Relaxed structures: amorphous Fe55B25Ta20

A learned potential made each cell by melting and quenching, and DFT then relaxed it at 0 K.

A cell of the glass, with its volume free (B24Fe54Ta20), relaxed in r2SCAN:
98
Lattice="10.387 0 0 0 10.387 0 0 0 10.387" pbc="T T T"
Fe 6.671 4.576 0.022
B 0.244 8.894 0.137
Fe 3.27 6.983 0.211
B 7.067 2.204 0.445
Ta 3.846 3.978 0.579
Fe 0.767 6.956 0.558
B 5.143 5.962 0.654
B 8.722 1.799 0.86
Ta 5.007 0.661 1.079
Fe 10.35 2.92 1.249
Fe 1.553 4.875 1.239
Fe 1.959 9.227 1.241
Fe 9.8 0.018 1.25
B 4.095 8.796 1.275
B 7.734 9.216 1.365
B 5.895 2.904 1.491
Ta 7.464 6.612 1.459
Fe 8.075 3.694 1.645
Ta 2.065 1.394 1.843
Fe 7.331 1.005 2.146
Fe 9.804 8.093 2.113
Fe 4.384 6.921 2.318
Fe 5.646 4.784 2.376
Fe 6.04 8.84 2.561
Fe 4.316 2.513 2.912
Ta 9.738 5.424 2.888
Ta 1.8 7.138 2.993
Fe 9.545 1.716 3.151
Fe 1.542 3.462 3.156
Fe 3.552 9.245 3.2
B 6.117 6.682 3.265
Fe 8.482 9.557 3.349
B 7.405 5.363 3.432
Fe 0.832 9.915 3.502
Fe 3.432 4.883 3.595
Ta 7.047 3.098 3.822
Fe 5.691 0.399 3.868
Fe 7.865 7.304 4.022
B 7.824 0.869 4.22
Fe 3.054 0.89 4.437
B 9.796 3.536 4.388
B 4.919 3.837 4.551
Fe 5.494 8.049 4.714
B 5.115 2.146 4.811
Fe 5.843 5.535 4.847
Fe 0.899 2.124 4.972
Fe 3.425 6.913 5.025
Ta 1.172 5.036 5.135
Ta 9.97 7.793 5.062
B 4.329 9.704 5.061
Fe 2.347 8.979 5.312
Fe 9.596 0.106 5.378
B 6.682 1.403 5.459
Fe 3.308 2.96 5.523
Fe 7.291 9.571 5.514
Fe 8.574 2.254 5.554
Ta 8.458 5.073 5.613
B 1.322 0.308 5.659
B 10.107 3.451 6.142
Fe 4.966 0.772 6.279
B 5.13 6.721 6.403
Fe 3.717 5.075 6.495
Fe 7.31 7.353 6.477
Fe 1.455 7.01 6.621
Ta 6.062 3.307 6.698
B 6.355 5.543 6.753
B 8.894 9.116 6.883
Fe 1.667 3.461 7.072
Fe 0.709 9.374 7.106
Ta 5.039 8.89 7.205
Fe 2.626 0.973 7.311
B 8.525 3.217 7.307
Ta 10.313 1.586 7.532
Ta 7.51 0.898 7.623
Fe 3.358 7.291 7.808
B 4.59 1.774 7.902
Fe 10.097 4.497 7.875
Ta 9.599 7.088 7.97
Fe 7.706 4.984 8.178
Fe 3.645 3.475 8.309
Fe 7.372 8.78 8.318
Ta 5.205 5.814 8.72
Fe 5.404 0.187 8.902
Ta 1.924 5.545 8.866
Fe 9.544 9.799 8.859
Fe 1.449 8.214 9.009
Fe 5.692 2.664 9.41
Fe 8.49 2.896 9.396
B 7.586 6.645 9.368
Fe 1.275 0.261 9.631
Ta 1.286 2.929 9.616
Fe 3.481 9.293 9.581
Fe 3.376 1.424 9.658
B 9.78 1.354 9.867
Fe 7.599 0.274 10.154
Ta 9.51 5.178 10.253
Fe 8.717 8.164 10.289
Ta 5.845 8.271 10.271

A cell of the glass, with its volume free (B26Fe56Ta20), relaxed in r2SCAN:
102
Lattice="10.5045 0 0 0 10.5045 0 0 0 10.5045" pbc="T T T"
Ta 6.896 1.297 0.05
Ta 2.424 0.102 0.104
B 4.41 1.579 0.091
B 8.586 7.6 0.14
Fe 5.072 9.961 0.051
Fe 0.45 2.798 0.249
B 1.742 4.374 0.265
Fe 3.774 7.767 0.388
Fe 10.487 5.608 0.645
Fe 8.1 5.738 0.619
B 8.927 2.311 0.718
Fe 7.57 9.479 0.779
Ta 10.004 0.247 0.863
Fe 7.329 3.62 0.865
Fe 3.287 3.247 1.109
Fe 2.413 5.972 1.292
Ta 5.537 5.572 1.374
B 9.353 4.098 1.531
B 7.485 7.448 1.593
Fe 9.665 8.348 1.582
B 3.813 9.295 1.744
Fe 5.688 8.318 1.879
Fe 4.285 0.948 2.035
B 0.625 6.947 1.988
Fe 1.809 8.516 2.008
B 6.163 10.432 2.024
Fe 1.707 1.578 2.096
Fe 5.563 2.973 2.313
Fe 1.239 3.952 2.339
B 2.642 10.253 2.55
Fe 7.852 1.311 2.607
Fe 9.857 2.347 2.648
Ta 9.049 6.311 3.03
Fe 7.746 4.09 3.123
Ta 3.822 7.114 3.143
Fe 3.534 4.482 3.196
Fe 0.494 10.373 3.172
Ta 7.9 9.257 3.295
B 5.955 1.064 3.378
B 2.678 2.717 3.631
Fe 1.424 6.057 3.731
Fe 6.653 6.997 3.756
Fe 0.051 8.212 3.793
Ta 4.942 9.614 3.992
B 6.724 2.511 4.077
Fe 10.134 4.337 4.064
Fe 2.721 0.807 4.228
Fe 5.674 4.756 4.161
Fe 2.427 8.947 4.367
Fe 0.721 2.206 4.527
B 1.82 4.044 4.48
Fe 4.658 2.268 4.607
B 5.084 6.752 4.946
Fe 9.323 0.515 4.951
B 10.199 6.345 5.03
Fe 8.639 2.818 5.079
Ta 6.77 0.596 5.56
Fe 1.327 7.41 5.696
Fe 0.889 10.253 5.694
Ta 3.386 5.273 5.808
Ta 8.946 8.265 5.84
Ta 8.224 5.442 5.853
Fe 6.289 8.289 5.999
Fe 6.408 3.333 6.131
Fe 3.845 7.859 6.08
Fe 3.819 10.405 6.245
Ta 2.668 2.32 6.277
Fe 5.804 5.711 6.436
Ta 0.559 4.499 6.464
B 2.217 9.016 6.631
B 5.038 1.634 6.718
B 8.497 1.59 6.774
B 10.318 6.627 6.766
Fe 0.06 1.846 6.917
Fe 9.128 10.244 7.42
Fe 8.7 3.509 7.494
B 7.156 6.969 7.517
Fe 4.566 3.549 7.694
Fe 2.083 6.655 7.776
Fe 0.422 8.57 7.761
Fe 5.748 10.036 7.8
Fe 1.72 0.225 7.907
B 7.623 8.667 7.889
Fe 4.773 6.824 8.041
Fe 6.83 1.921 8.054
B 10.472 3.264 8.478
Fe 4.141 1.141 8.567
Ta 3.474 8.881 8.572
Fe 1.861 2.654 8.711
Ta 6.737 4.845 8.749
Ta 9.156 6.554 8.656
Fe 9.381 1.532 9.075
Fe 0.826 5.043 9.069
B 7.249 9.888 9.147
B 0.33 10.143 9.274
B 3.653 2.847 9.544
Ta 3.573 5.273 9.523
Fe 9.096 9.105 9.5
Fe 9.046 3.961 9.803
Ta 6.444 7.683 9.75
Fe 5.393 3.335 10.218
Ta 1.027 7.978 10.219

A cell of the glass, with its volume free (B24Fe54Ta20), relaxed in r2SCAN:
98
Lattice="10.3909 0 0 0 10.3909 0 0 0 10.3909" pbc="T T T"
Fe 1.379 7.974 0.217
B 3.463 1.295 0.463
Fe 0.304 3.567 0.593
Fe 3.142 6.235 0.795
B 8.331 8.428 0.827
Fe 4.985 10.12 0.944
Ta 7.827 0.432 1.023
Fe 5.336 2.076 1.127
Ta 8.538 4.896 1.136
B 5.125 7.326 1.24
Fe 1.228 1.407 1.281
Fe 3.136 3.231 1.322
B 1.821 4.704 1.302
Fe 2.625 9.66 1.312
Fe 7.116 6.792 1.352
Ta 5.396 4.762 1.736
Ta 10.328 9.357 1.7
B 9.439 2.495 1.755
Fe 0.578 5.988 2.107
Fe 6.872 8.934 2.357
Fe 3.301 1.15 2.587
B 4.045 6.763 2.551
Ta 7.372 2.66 2.798
Fe 2.066 7.802 2.817
Fe 4.402 8.823 2.817
B 4.806 2.78 3.005
Fe 2.905 5.106 3.03
B 1.481 0.123 3.108
Ta 8.91 7.058 3.098
Ta 1.241 3.164 3.205
Fe 9.726 0.989 3.302
B 7.543 0.349 3.358
Fe 5.512 0.693 3.405
Fe 9.43 4.174 3.495
Fe 5.892 7.019 3.463
Fe 7.189 5.142 3.819
Fe 8.632 9.28 4.234
Fe 4.71 4.679 4.43
Fe 0.597 9.034 4.462
Fe 3.693 7.003 4.604
Fe 3.705 2.12 4.697
Ta 1.079 6.235 4.701
Fe 6.303 9.247 4.742
Ta 3.193 9.799 4.82
Fe 5.961 2.718 4.877
Fe 1.317 1.24 5.007
B 7.848 3.463 5.022
B 9.858 0.296 5.342
Fe 7.764 1.036 5.318
Fe 9.651 2.566 5.295
B 0.535 4.087 5.328
B 9.526 7.584 5.252
Fe 2.569 4.017 5.432
B 5.498 6.378 5.441
Fe 7.416 7.257 5.62
Ta 9.058 5.318 5.886
Fe 6.461 4.7 6.156
Ta 5.406 0.66 6.47
Fe 2.492 7.778 6.506
Fe 4.943 8.173 6.468
B 1.113 2.899 6.572
Fe 8.822 9.279 6.574
Fe 4.599 3.098 6.814
Fe 1.063 9.835 6.753
Fe 2.699 1.509 7.005
Fe 0.278 7.53 6.959
Fe 7.607 2.827 7.082
Ta 3.898 5.575 7.09
B 6.046 6.509 7.11
Fe 0.999 4.941 7.248
Ta 9.859 1.318 7.465
B 8.742 7.299 7.535
Fe 3.39 9.691 7.516
B 2.595 3.568 7.553
Fe 6.953 8.159 7.916
Fe 7.676 5.454 8.024
B 6.067 4.028 8.123
B 9.781 6.045 8.149
B 5.907 2.26 8.227
B 5.375 9.481 8.256
B 1.594 8.605 8.373
Ta 7.31 0.427 8.614
Fe 1.857 6.621 8.586
Fe 9.518 3.978 8.7
Fe 1.171 2.642 8.771
Fe 4.598 0.839 9.115
Ta 9.64 9.06 9.183
B 3.616 5.888 9.294
Ta 1.836 0.244 9.406
Ta 4.234 3.456 9.439
Ta 3.846 8.242 9.54
Fe 2.034 4.582 9.645
Ta 5.835 6.024 9.575
Fe 8.401 6.903 9.758
Ta 7.221 3.014 9.976
Fe 9.815 1.399 10.089
Fe 0.148 5.969 10.121
Fe 6.506 8.693 10.153

A cell of the glass, with its volume free (B26Fe56Ta20), relaxed in r2SCAN:
102
Lattice="10.4954 0 0 0 10.4954 0 0 0 10.4954" pbc="T T T"
Fe 6.258 2.124 0.105
B 6.493 6.982 0.345
B 10.071 7.61 0.41
B 5.312 4.147 0.457
Fe 0.605 9.377 0.472
Fe 7.229 4.785 0.75
B 5.125 5.962 0.708
B 7.354 0.576 1.026
B 2.729 4.247 1.022
Fe 1.852 1.065 1.065
Fe 4.138 2.59 1.066
Fe 8.421 2.615 1.077
B 1.277 3.225 1.065
Fe 3.044 6.352 1.177
Fe 7.097 8.797 1.179
Fe 9.377 0.319 1.282
B 10.159 3.881 1.316
Fe 9.423 5.978 1.58
Ta 2.819 9.048 1.661
Fe 0.949 7.307 1.88
Ta 5.221 10.463 2.056
Fe 4.975 7.568 2.198
Fe 4.466 4.851 2.323
B 0.761 10.134 2.413
Ta 9.353 8.576 2.638
Fe 2.6 2.712 2.741
Ta 6.326 3.117 2.659
Ta 7.087 6.349 2.665
Ta 10.464 2.015 2.816
Ta 1.272 4.856 2.809
Fe 8.755 4.299 3.059
Ta 7.683 0.527 3.412
B 1.243 8.572 3.415
Fe 2.839 6.93 3.469
Fe 4.437 1.807 3.582
Fe 2.624 0.196 3.67
B 4.232 8.82 3.701
Fe 6.504 8.766 3.908
B 1.348 3.113 4.312
B 10.231 3.832 4.352
Fe 4.044 4.25 4.538
Ta 0.061 6.769 4.553
Fe 8.255 2.697 4.73
Ta 0.305 10.135 4.69
Fe 6.697 4.677 4.793
Ta 5.088 6.715 4.764
Fe 7.951 6.871 5.026
Fe 8.598 9.17 5.172
B 9.02 0.856 5.432
Fe 2.922 2.342 5.44
Fe 5.83 2.395 5.382
Ta 4.689 10.45 5.413
Ta 2.673 8.296 5.607
Fe 0.129 2.183 5.678
Fe 1.026 4.512 5.792
Fe 8.989 4.583 5.918
Fe 7.232 0.322 6.215
Fe 3.125 5.49 6.401
Fe 6.313 8.612 6.407
Fe 2.05 0.274 6.457
B 1.366 6.486 6.5
Fe 0.278 8.316 6.542
B 7.168 3.625 6.587
Fe 5.195 4.286 6.96
Fe 8.68 2.246 7.136
Fe 7.157 5.924 7.144
B 10.213 3.684 7.441
Fe 10.011 6.138 7.445
Fe 8.506 8.106 7.38
Ta 9.829 0.002 7.548
Fe 1.5 2.402 7.545
Fe 3.845 1.656 7.577
Ta 4.72 6.924 7.552
B 5.647 10.256 7.749
B 3.234 3.759 7.762
B 1.651 9.241 7.796
Fe 6.319 1.781 7.914
Fe 3.733 9.436 7.879
Fe 1.433 4.774 8.072
B 7.42 9.983 8.112
Fe 2.246 7.221 8.258
Fe 7.718 3.802 8.743
B 9.805 4.669 8.855
Fe 6.617 8.093 8.869
Fe 0.201 8.193 8.993
Fe 1.575 0.439 9.053
Fe 4.86 3.267 9.116
Fe 5.958 5.582 9.331
Fe 8.233 1.134 9.492
Fe 3.525 5.315 9.508
Ta 8.515 6.528 9.617
B 2.384 9.093 9.586
Ta 10.406 2.591 9.683
Fe 2.538 2.946 9.733
B 10.167 0.271 9.852
Ta 4.003 0.587 9.906
Fe 8.66 9.241 9.869
Fe 6.295 10.234 9.867
Ta 4.472 8.06 10.165
Ta 0.903 5.447 10.421
B 1.911 7.629 10.42
B 9.154 4.428 10.471
